Relaxed point defects in Sc2Tc3Si4 (P21/c)

Each is one defect in a periodic cell, named by the atoms that it adds and removes. Nearby atoms may have rearranged, and its site needn't be the most stable one. Unless it was free, the lattice is the bulk crystal's, which may come from another functional.

One interstitial N atom (NSc16Si32Tc24), relaxed in r2SCAN with the lattice free:
73
Lattice="4.4901 -6.5383 6.0774 -8.9718 -0.0978 -12.2666 8.9044 -0.0575 -6.1348" pbc="T T T"
Si -0.861 -1.045 -16.196
Si 1.261 -3.126 -14.563
Tc 0.139 -1.138 -13.909
Tc 3.142 -4.467 -13.848
Si -1.925 -2.496 -13.165
Tc -2.209 -0.149 -12.406
Sc -4.422 -2.274 -11.937
Sc 2.272 -2.251 -11.933
Si 4.084 -4.316 -11.57
Si -6.711 -0.415 -11.527
Si 0.145 -0.379 -11.531
Tc -1.035 -2.398 -10.868
Tc 2.057 -5.64 -10.798
Si 0.902 -3.66 -10.026
Si -2.945 -1.041 -9.978
Si 3.746 -1.014 -10.026
Sc -1.209 -5.547 -9.604
Sc 5.363 -5.479 -9.586
Tc 3.291 -3.326 -9.267
Tc -3.353 -3.395 -9.222
Sc -5.604 -0.992 -8.966
Sc 1.133 -1.172 -8.871
Si 2.935 -5.735 -8.464
Si -0.974 -3.052 -8.471
Si 5.683 -2.928 -8.544
Tc 0.964 -4.348 -7.659
Tc -2.107 -1.106 -7.638
Tc 4.43 -1.017 -7.635
Tc 7.512 -4.226 -7.506
Si -4.175 -2.431 -7.063
Si -0.166 -6.376 -7.036
Si 6.491 -6.322 -7.004
Si 2.501 -2.423 -6.997
Sc 4.438 -4.433 -6.616
Sc -2.254 -4.48 -6.487
Tc 8.801 -0.09 -6.175
Tc 2.159 -0.053 -6.078
Sc 6.662 -2.219 -5.808
Sc 0.01 -2.274 -5.73
Si 2.017 -4.204 -5.417
Si 8.577 -4.247 -5.315
Si -2.079 -0.367 -5.308
Si 4.597 -0.311 -5.319
Tc -3.116 -2.473 -4.832
Tc 0.346 -5.684 -4.733
Tc 6.547 -5.597 -4.654
Tc 3.487 -2.363 -4.732
N -1.696 -5.685 -4.362
Si 5.397 -3.635 -3.879
Si 1.462 -0.966 -3.857
Si -1.278 -3.898 -3.805
Sc 3.295 -5.499 -3.471
Sc 10.005 -5.515 -3.46
Tc 7.782 -3.314 -3.107
Tc 1.08 -3.299 -3.035
Sc 5.61 -1.135 -2.754
Sc -1.085 -1.173 -2.73
Si 7.443 -5.693 -2.324
Si 0.753 -5.647 -2.288
Si 3.494 -2.98 -2.336
Tc 5.44 -4.316 -1.537
Tc 2.342 -0.984 -1.507
Si 10.914 -6.321 -0.862
Si 4.282 -6.314 -0.791
Si 0.303 -2.382 -0.806
Sc 2.182 -4.406 -0.38
Sc 8.853 -4.4 -0.406
Tc -0.004 -6.583 -0.068
Si 6.331 -4.215 0.778
Tc 1.245 -2.261 1.531
Tc 4.304 -5.546 1.57
Si 3.197 -3.519 2.252
Si 5.246 -5.655 3.861
